Relaxed crystal structures

Sr2MnSbO6 (C2/m), relaxed in r2SCAN:
{"group": "C2/m", "cell": {"a": 9.863, "b": 5.492, "c": 5.521, "beta": 123.28}, "sites": [["Sr", "4i", 0.2514, 0, 0.7594], ["Mn", "2a", 0, 0, 0], ["Sb", "2d", 0, 0.5, 0.5], ["O", "4i", 0.2654, 0, 0.3158], ["O", "8j", 0.0285, 0.2457, 0.7833]]}

Sr2NiMnO6 (Fm-3m), relaxed in r2SCAN:
{"group": "Fm-3m", "cell": {"a": 7.6}, "sites": [["Sr", "8c", 0.25, 0.25, 0.25], ["Ni", "4a", 0, 0, 0], ["Mn", "4b", 0.5, 0.5, 0.5], ["O", "24e", 0.2501, 0, 0]]}

Sr2CrMoO6 (I4/mmm), relaxed in r2SCAN:
{"group": "I4/mmm", "cell": {"a": 5.518, "c": 15.723}, "sites": [["Sr", "4c", 0, 0.5, 0], ["Sr", "4d", 0, 0.5, 0.25], ["Cr", "4e", 0, 0, 0.1235], ["Mo", "4e", 0, 0, 0.3733], ["O", "2a", 0, 0, 0], ["O", "2b", 0, 0, 0.5], ["O", "4e", 0, 0, 0.25], ["O", "16m", 0.2511, 0.2511, 0.1255]]}

Sr2CrWO6 (I4/mmm), relaxed in r2SCAN:
{"group": "I4/mmm", "cell": {"a": 5.529, "c": 15.745}, "sites": [["Sr", "4c", 0, 0.5, 0], ["Sr", "4d", 0, 0.5, 0.25], ["Cr", "4e", 0, 0, 0.1235], ["W", "4e", 0, 0, 0.3733], ["O", "2a", 0, 0, 0], ["O", "2b", 0, 0, 0.5], ["O", "4e", 0, 0, 0.2503], ["O", "16m", 0.2516, 0.2516, 0.1254]]}

Sr4Cr2W2O11 (I4/mmm), relaxed in r2SCAN:
{"group": "I4/mmm", "cell": {"a": 5.535, "c": 15.852}, "sites": [["Sr", "4c", 0, 0.5, 0], ["Sr", "4d", 0, 0.5, 0.25], ["Cr", "4e", 0, 0, 0.1218], ["W", "4e", 0, 0, 0.3745], ["O", "2b", 0, 0, 0.5], ["O", "4e", 0, 0, 0.2529], ["O", "16m", 0.2513, 0.2513, 0.1214]]}

Sr2MnVO6 (I4/mmm), relaxed in r2SCAN:
{"group": "I4/mmm", "cell": {"a": 5.389, "c": 7.93}, "sites": [["Sr", "4d", 0, 0.5, 0.25], ["Mn", "2a", 0, 0, 0], ["V", "2b", 0, 0, 0.5], ["O", "4e", 0, 0, 0.2666], ["O", "8h", 0.2519, 0.2519, 0]]}

Sr2MnMoO6 (I4/mmm), relaxed in r2SCAN:
{"group": "I4/mmm", "cell": {"a": 5.645, "c": 15.672}, "sites": [["Sr", "4c", 0, 0.5, 0], ["Sr", "4d", 0, 0.5, 0.25], ["Mn", "4e", 0, 0, 0.1217], ["Mo", "4e", 0, 0, 0.3719], ["O", "2a", 0, 0, 0], ["O", "2b", 0, 0, 0.5], ["O", "4e", 0, 0, 0.251], ["O", "16m", 0.2594, 0.2594, 0.1249]]}

Sr2MnTcO6 (Fm-3m), relaxed in r2SCAN:
{"group": "Fm-3m", "cell": {"a": 7.75}, "sites": [["Sr", "8c", 0.25, 0.25, 0.25], ["Mn", "4a", 0, 0, 0], ["Tc", "4b", 0.5, 0.5, 0.5], ["O", "24e", 0.244, 0, 0]]}

Sr2MnReO6 (I4/mmm), relaxed in r2SCAN:
{"group": "I4/mmm", "cell": {"a": 5.457, "c": 8.194}, "sites": [["Sr", "4d", 0, 0.5, 0.25], ["Mn", "2a", 0, 0, 0], ["Re", "2b", 0, 0, 0.5], ["O", "4e", 0, 0, 0.2634], ["O", "8h", 0.2484, 0.2484, 0]]}

Sr2MnReO6 (I4/mmm), relaxed in PBE:
{"group": "I4/mmm", "cell": {"a": 5.475, "c": 8.341}, "sites": [["Sr", "4d", 0, 0.5, 0.25], ["Mn", "2a", 0, 0, 0], ["Re", "2b", 0, 0, 0.5], ["O", "4e", 0, 0, 0.2646], ["O", "8h", 0.2492, 0.2492, 0]]}

Sr2MnReO6 (I4/mmm), relaxed in r2SCAN:
{"group": "I4/mmm", "cell": {"a": 5.646, "c": 15.584}, "sites": [["Sr", "4c", 0, 0.5, 0], ["Sr", "4d", 0, 0.5, 0.25], ["Mn", "4e", 0, 0, 0.1222], ["Re", "4e", 0, 0, 0.374], ["O", "2a", 0, 0, 0], ["O", "2b", 0, 0, 0.5], ["O", "4e", 0, 0, 0.2525], ["O", "16m", 0.2589, 0.2589, 0.1249]]}

Sr2MnMoO6 (I4/mmm), relaxed in r2SCAN:
{"group": "I4/mmm", "cell": {"a": 5.472, "c": 8.183}, "sites": [["Sr", "4d", 0, 0.5, 0.25], ["Mn", "2a", 0, 0, 0], ["Mo", "2b", 0, 0, 0.5], ["O", "4e", 0, 0, 0.2638], ["O", "8h", 0.2484, 0.2484, 0]]}

Sr2MnMoO6 (I4/m), relaxed in r2SCAN:
{"group": "I4/m", "cell": {"a": 5.596, "c": 8.108}, "sites": [["Sr", "4d", 0, 0.5, 0.25], ["Mn", "2a", 0, 0, 0], ["Mo", "2b", 0, 0, 0.5], ["O", "4e", 0, 0, 0.2626], ["O", "8h", 0.2129, 0.3115, 0]]}
